Relaxed crystal structures

Sr4V2O4(Se2O5)(SeO3)4 (Fdd2), relaxed in r2SCAN:
{"group": "Fdd2", "cell": {"a": 12.15, "b": 25.342, "c": 12.896}, "sites": [["Sr", "16b", 0.1076, 0.2142, 0], ["Sr", "16b", 0.1209, 0.3775, 0.9769], ["V", "16b", 0.1072, 0.1303, 0.2554], ["Se", "16b", 0.0992, 0.0617, 0.9579], ["Se", "16b", 0.1082, 0.4497, 0.7235], ["Se", "16b", 0.1233, 0.0235, 0.507], ["O", "8a", 0, 0, 0.44], ["O", "16b", 0.0156, 0.4236, 0.5312], ["O", "16b", 0.0339, 0.4056, 0.7978], ["O", "16b", 0.0388, 0.2131, 0.5551], ["O", "16b", 0.0474, 0.0524, 0.8367], ["O", "16b", 0.0585, 0.165, 0.1596], ["O", "16b", 0.0696, 0.0504, 0.6146], ["O", "16b", 0.0703, 0.1546, 0.3978], ["O", "16b", 0.0768, 0.2166, 0.802], ["O", "16b", 0.0808, 0.3279, 0.46], ["O", "16b", 0.0871, 0.3706, 0.1891]]}

SrTa2V2O11 (Cc), relaxed in r2SCAN:
{"group": "Cc", "cell": {"a": 18.218, "b": 5.531, "c": 9.509, "beta": 99.76}, "sites": [["Sr", "4a", 0, 0.2999, 0.974], ["Ta", "4a", 0.1944, 0.2487, 0.0772], ["Ta", "4a", 0.3053, 0.2511, 0.4479], ["V", "4a", 0.0929, 0.2374, 0.6971], ["V", "4a", 0.4068, 0.2637, 0.804], ["O", "4a", 0.0038, 0.2739, 0.6979], ["O", "4a", 0.4961, 0.2384, 0.8633], ["O", "4a", 0.2359, 0.2546, 0.2744], ["O", "4a", 0.264, 0.4701, 0.0225], ["O", "4a", 0.2495, 0.9693, 0.0409], ["O", "4a", 0.134, 0.2429, 0.8743], ["O", "4a", 0.1065, 0.0382, 0.1161], ["O", "4a", 0.1216, 0.5198, 0.1035], ["O", "4a", 0.3921, 0.2473, 0.618], ["O", "4a", 0.3793, 0.4595, 0.3628], ["O", "4a", 0.366, 0.9782, 0.3764]]}

SrNb2V2O11 (Cc), relaxed in r2SCAN:
{"group": "Cc", "cell": {"a": 18.195, "b": 5.529, "c": 9.498, "beta": 99.71}, "sites": [["Sr", "4a", 0, 0.302, 0.974], ["Nb", "4a", 0.1949, 0.2519, 0.0754], ["Nb", "4a", 0.3048, 0.2469, 0.4463], ["V", "4a", 0.093, 0.2353, 0.6958], ["V", "4a", 0.4066, 0.2666, 0.8031], ["O", "4a", 0.0041, 0.2763, 0.6981], ["O", "4a", 0.4958, 0.2399, 0.8639], ["O", "4a", 0.2347, 0.2554, 0.2751], ["O", "4a", 0.2655, 0.4669, 0.0226], ["O", "4a", 0.249, 0.9656, 0.0438], ["O", "4a", 0.1351, 0.2409, 0.873], ["O", "4a", 0.1054, 0.0405, 0.1153], ["O", "4a", 0.1224, 0.5231, 0.1013], ["O", "4a", 0.3926, 0.2477, 0.6176], ["O", "4a", 0.3792, 0.4556, 0.3604], ["O", "4a", 0.3646, 0.9741, 0.3761]]}

Li2SrPbV2O8 (P-4), relaxed in r2SCAN:
{"group": "P-4", "cell": {"a": 5.367, "c": 6.71}, "sites": [["V", "1a", 0, 0, 0], ["V", "1d", 0.5, 0.5, 0.5], ["Sr", "1b", 0, 0, 0.5], ["Pb", "1c", 0.5, 0.5, 0], ["Li", "2g", 0, 0.5, 0.2452], ["O", "4h", 0.1592, 0.2038, 0.1496], ["O", "4h", 0.6574, 0.7089, 0.6466]]}

Li2SrPbV2O8 (Pc), relaxed in r2SCAN:
{"group": "Pc", "cell": {"a": 5.238, "b": 8.884, "c": 8.481, "beta": 89.41}, "sites": [["Sr", "2a", 0.04, 0.001, 0.5], ["Pb", "2a", 0.5314, 0.4671, 0.5051], ["V", "2a", 0.9792, 0.3514, 0.2661], ["V", "2a", 0.4836, 0.8633, 0.2675], ["Li", "2a", 0.4932, 0.2063, 0.1619], ["Li", "2a", 0.9916, 0.7016, 0.1764], ["O", "2a", 0.881, 0.29, 0.4511], ["O", "2a", 0.3902, 0.8029, 0.447], ["O", "2a", 0.3046, 0.3732, 0.2559], ["O", "2a", 0.8096, 0.8829, 0.2512], ["O", "2a", 0.8302, 0.5219, 0.2397], ["O", "2a", 0.3333, 1.0327, 0.2483], ["O", "2a", 0.8635, 0.2296, 0.1321], ["O", "2a", 0.3499, 0.7488, 0.1244]]}

SrHfV2WO11 (Cc), relaxed in r2SCAN:
{"group": "Cc", "cell": {"a": 18.378, "b": 5.522, "c": 9.531, "beta": 99.61}, "sites": [["Sr", "4a", 0, 0.3042, 0.974], ["W", "4a", 0.1929, 0.2483, 0.0792], ["Hf", "4a", 0.3069, 0.2447, 0.4469], ["V", "4a", 0.0919, 0.2368, 0.6982], ["V", "4a", 0.4067, 0.2716, 0.8026], ["O", "4a", 0.0036, 0.2755, 0.6973], ["O", "4a", 0.4948, 0.2393, 0.8655], ["O", "4a", 0.2282, 0.2589, 0.2661], ["O", "4a", 0.2562, 0.4584, 0.0208], ["O", "4a", 0.2394, 0.9742, 0.042], ["O", "4a", 0.1307, 0.2438, 0.8763], ["O", "4a", 0.1042, 0.042, 0.117], ["O", "4a", 0.1202, 0.5191, 0.1034], ["O", "4a", 0.3925, 0.2474, 0.6179], ["O", "4a", 0.3798, 0.4476, 0.3544], ["O", "4a", 0.3614, 0.9571, 0.3751]]}

SrHfV2MoO11 (Cc), relaxed in r2SCAN:
{"group": "Cc", "cell": {"a": 18.375, "b": 5.509, "c": 9.518, "beta": 99.45}, "sites": [["Sr", "4a", 0, 0.3045, 0.974], ["Mo", "4a", 0.1916, 0.2504, 0.0812], ["Hf", "4a", 0.3049, 0.2404, 0.4472], ["V", "4a", 0.0899, 0.2355, 0.6981], ["V", "4a", 0.403, 0.2761, 0.8014], ["O", "4a", 0.0016, 0.2781, 0.6992], ["O", "4a", 0.4904, 0.2428, 0.867], ["O", "4a", 0.2246, 0.2617, 0.267], ["O", "4a", 0.2546, 0.4572, 0.0222], ["O", "4a", 0.2363, 0.9738, 0.0446], ["O", "4a", 0.1296, 0.2431, 0.8748], ["O", "4a", 0.1012, 0.0444, 0.1173], ["O", "4a", 0.1185, 0.5221, 0.1012], ["O", "4a", 0.3902, 0.2469, 0.6164], ["O", "4a", 0.3763, 0.4401, 0.35], ["O", "4a", 0.3553, 0.9479, 0.3739]]}

SrSnV2WO11 (Cc), relaxed in r2SCAN:
{"group": "Cc", "cell": {"a": 18.39, "b": 5.468, "c": 9.43, "beta": 99.57}, "sites": [["Sr", "4a", 0, 0.3049, 0.974], ["W", "4a", 0.1948, 0.2477, 0.0806], ["Sn", "4a", 0.3058, 0.244, 0.4469], ["V", "4a", 0.094, 0.2354, 0.6967], ["V", "4a", 0.4018, 0.2768, 0.8008], ["O", "4a", 0.0063, 0.2802, 0.6985], ["O", "4a", 0.4894, 0.2409, 0.8675], ["O", "4a", 0.2261, 0.2612, 0.2711], ["O", "4a", 0.2601, 0.4536, 0.0234], ["O", "4a", 0.2401, 0.9654, 0.0484], ["O", "4a", 0.1351, 0.2411, 0.8745], ["O", "4a", 0.1043, 0.0479, 0.1151], ["O", "4a", 0.1226, 0.5233, 0.0978], ["O", "4a", 0.3918, 0.2426, 0.6139], ["O", "4a", 0.3778, 0.431, 0.3468], ["O", "4a", 0.353, 0.9414, 0.3732]]}

SrSnV2MoO11 (Cc), relaxed in r2SCAN:
{"group": "Cc", "cell": {"a": 18.425, "b": 5.452, "c": 9.416, "beta": 99.39}, "sites": [["Sr", "4a", 0, 0.3027, 0.974], ["Mo", "4a", 0.1935, 0.2495, 0.082], ["Sn", "4a", 0.3037, 0.2407, 0.4463], ["V", "4a", 0.0925, 0.2347, 0.6964], ["V", "4a", 0.3978, 0.2796, 0.7989], ["O", "4a", 0.0048, 0.2808, 0.7005], ["O", "4a", 0.4844, 0.2405, 0.869], ["O", "4a", 0.2228, 0.264, 0.2715], ["O", "4a", 0.2582, 0.454, 0.0244], ["O", "4a", 0.2376, 0.9665, 0.0501], ["O", "4a", 0.1344, 0.2403, 0.8727], ["O", "4a", 0.1021, 0.0492, 0.1149], ["O", "4a", 0.1207, 0.5251, 0.0955], ["O", "4a", 0.3896, 0.2407, 0.6119], ["O", "4a", 0.3747, 0.4245, 0.3424], ["O", "4a", 0.3459, 0.9321, 0.3698]]}

Sr2Sn2V4WMoO22 (P1), relaxed in r2SCAN:
{"group": "P1", "cell": {"a": 9.599, "b": 5.46, "c": 9.423, "alpha": 89.96, "beta": 99.08, "gamma": 73.49}, "sites": [["Sr", "1a", 0, 0.3038, 0.974], ["Sr", "1a", -0.0025, 0.6973, 0.4716], ["Mo", "1a", 0.3891, 0.054, 0.0811], ["W", "1a", 0.3852, 0.559, 0.5789], ["Sn", "1a", 0.6086, 0.9393, 0.4474], ["Sn", "1a", 0.6081, 0.4548, 0.9433], ["V", "1a", 0.1849, 0.1426, 0.6957], ["V", "1a", 0.1855, 0.6722, 0.195], ["V", "1a", 0.7992, 0.88, 0.7992], ["V", "1a", 0.7975, 0.3243, 0.2981], ["O", "1a", 0.0095, 0.2755, 0.6987], ["O", "1a", 0.01, 0.7141, 0.1978], ["O", "1a", 0.9731, 0.754, 0.8682], ["O", "1a", 0.9721, 0.2729, 0.3658], ["O", "1a", 0.448, 0.0384, 0.2698], ["O", "1a", 0.4473, 0.5136, 0.7703], ["O", "1a", 0.5169, 0.1954, 0.0228], ["O", "1a", 0.5172, 0.2877, 0.5226], ["O", "1a", 0.4764, 0.7285, 0.048], ["O", "1a", 0.4768, 0.7965, 0.5481], ["O", "1a", 0.2679, 0.1068, 0.8717], ["O", "1a", 0.2685, 0.6251, 0.3732], ["O", "1a", 0.2052, 0.9454, 0.1142], ["O", "1a", 0.205, 0.8486, 0.6134], ["O", "1a", 0.2425, 0.4038, 0.0957], ["O", "1a", 0.2415, 0.3558, 0.5953], ["O", "1a", 0.7817, 0.8518, 0.6124], ["O", "1a", 0.7786, 0.3699, 0.111], ["O", "1a", 0.7499, 0.0547, 0.3434], ["O", "1a", 0.7527, 0.1978, 0.8434], ["O", "1a", 0.6987, 0.5906, 0.3705], ["O", "1a", 0.6968, 0.7179, 0.8703]]}

SrSnV2WO11 (Pc), relaxed in r2SCAN:
{"group": "Pc", "cell": {"a": 18.546, "b": 5.495, "c": 9.336, "beta": 99.78}, "sites": [["Sr", "2a", 0, 0.3019, 0.974], ["W", "2a", 0.1945, 0.2483, 0.0821], ["Sn", "2a", 0.3041, 0.2436, 0.4503], ["V", "2a", 0.0947, 0.2354, 0.6947], ["V", "2a", 0.3983, 0.2768, 0.8061], ["O", "2a", 0.0077, 0.2783, 0.699], ["O", "2a", 0.4844, 0.2351, 0.8782], ["O", "2a", 0.2235, 0.2642, 0.2756], ["O", "2a", 0.2603, 0.4539, 0.0286], ["O", "2a", 0.2403, 0.9669, 0.0543], ["O", "2a", 0.1375, 0.2404, 0.873], ["O", "2a", 0.1046, 0.0473, 0.1134], ["O", "2a", 0.1222, 0.522, 0.0958], ["O", "2a", 0.3908, 0.2391, 0.6177], ["O", "2a", 0.376, 0.4279, 0.3488], ["O", "2a", 0.3473, 0.9367, 0.3746], ["Sr", "2a", 0.4986, 0.7998, 0.9807], ["Sn", "2a", 0.6961, 0.7496, 0.0671], ["W", "2a", 0.8058, 0.7547, 0.4479], ["V", "2a", 0.6038, 0.7371, 0.6868], ["V", "2a", 0.9062, 0.7653, 0.8031], ["O", "2a", 0.5199, 0.777, 0.718], ["O", "2a", 0.9937, 0.7426, 0.8664], ["O", "2a", 0.74, 0.7586, 0.283], ["O", "2a", 0.7772, 0.9733, 0.0294], ["O", "2a", 0.76, 0.4577, 0.0487], ["O", "2a", 0.6622, 0.7354, 0.8469], ["O", "2a", 0.6082, 0.5413, 0.0957], ["O", "2a", 0.6231, 0.0229, 0.0768], ["O", "2a", 0.8952, 0.7447, 0.6141], ["O", "2a", 0.879, 0.9513, 0.3579], ["O", "2a", 0.865, 0.4777, 0.3747]]}

Sr2Sn2V4WMoO22 (P1), relaxed in r2SCAN:
{"group": "P1", "cell": {"a": 9.735, "b": 5.53, "c": 9.235, "alpha": 89.95, "beta": 99.71, "gamma": 73.56}, "sites": [["Sr", "1a", 0, 0.3, 0.978], ["Sr", "1a", -0.0027, 0.6972, 0.4765], ["Sn", "1a", 0.3951, 0.0498, 0.061], ["Sn", "1a", 0.3939, 0.5525, 0.5634], ["Mo", "1a", 0.6103, 0.9496, 0.4483], ["W", "1a", 0.6132, 0.4375, 0.9486], ["V", "1a", 0.2126, 0.1294, 0.679], ["V", "1a", 0.2154, 0.6532, 0.1805], ["V", "1a", 0.8114, 0.8593, 0.807], ["V", "1a", 0.8111, 0.3259, 0.3071], ["O", "1a", 0.0478, 0.2526, 0.7142], ["O", "1a", 0.0505, 0.6949, 0.2154], ["O", "1a", 0.9849, 0.7465, 0.8749], ["O", "1a", 0.9852, 0.2648, 0.3729], ["O", "1a", 0.4816, 0.0171, 0.2829], ["O", "1a", 0.4811, 0.4976, 0.7816], ["O", "1a", 0.5579, 0.1929, 0.0309], ["O", "1a", 0.5581, 0.2447, 0.5305], ["O", "1a", 0.5215, 0.6935, 0.0502], ["O", "1a", 0.5233, 0.7806, 0.5499], ["O", "1a", 0.3338, 0.066, 0.8382], ["O", "1a", 0.3369, 0.5957, 0.3401], ["O", "1a", 0.2213, 0.9286, 0.0891], ["O", "1a", 0.2198, 0.8478, 0.5878], ["O", "1a", 0.2513, 0.3942, 0.0701], ["O", "1a", 0.2498, 0.3514, 0.5686], ["O", "1a", 0.7931, 0.8452, 0.6179], ["O", "1a", 0.7915, 0.3598, 0.1157], ["O", "1a", 0.7595, 0.0657, 0.3582], ["O", "1a", 0.759, 0.1722, 0.8575], ["O", "1a", 0.7288, 0.6076, 0.3765], ["O", "1a", 0.727, 0.6595, 0.876]]}

Sr2Sn2V4WMoO22 (P1), relaxed in r2SCAN:
{"group": "P1", "cell": {"a": 9.631, "b": 5.531, "c": 9.312, "alpha": 90.12, "beta": 99.23, "gamma": 73.33}, "sites": [["Sr", "1a", 0, 0.3, 0.978], ["Sr", "1a", 0.9994, 0.6941, 0.5178], ["Sn", "1a", 0.3894, 0.0675, 0.0953], ["Sn", "1a", 0.395, 0.5689, 0.5818], ["V", "1a", 0.5941, 0.9749, 0.4748], ["W", "1a", 0.6048, 0.4563, 0.963], ["V", "1a", 0.2089, 0.1436, 0.7025], ["V", "1a", 0.2026, 0.6725, 0.2102], ["V", "1a", 0.8048, 0.87, 0.8207], ["Mo", "1a", 0.8105, 0.3223, 0.3266], ["O", "1a", 0.0348, 0.2813, 0.7167], ["O", "1a", 0.0368, 0.7273, 0.2512], ["O", "1a", 0.9823, 0.7651, 0.8826], ["O", "1a", 0.9942, 0.2692, 0.3979], ["O", "1a", 0.4798, 0.0298, 0.3118], ["O", "1a", 0.4718, 0.5183, 0.8015], ["O", "1a", 0.5464, 0.2213, 0.0522], ["O", "1a", 0.558, 0.2619, 0.548], ["O", "1a", 0.5205, 0.7175, 0.067], ["O", "1a", 0.513, 0.8156, 0.575], ["O", "1a", 0.3076, 0.0955, 0.873], ["O", "1a", 0.3291, 0.613, 0.3636], ["O", "1a", 0.2141, 0.9398, 0.117], ["O", "1a", 0.2173, 0.8577, 0.6167], ["O", "1a", 0.2368, 0.4083, 0.103], ["O", "1a", 0.2559, 0.3559, 0.5966], ["O", "1a", 0.7829, 0.8577, 0.636], ["O", "1a", 0.7935, 0.363, 0.1307], ["O", "1a", 0.7602, 0.0544, 0.3791], ["O", "1a", 0.7484, 0.1816, 0.8746], ["O", "1a", 0.7184, 0.602, 0.4001], ["O", "1a", 0.7276, 0.6596, 0.8941]]}
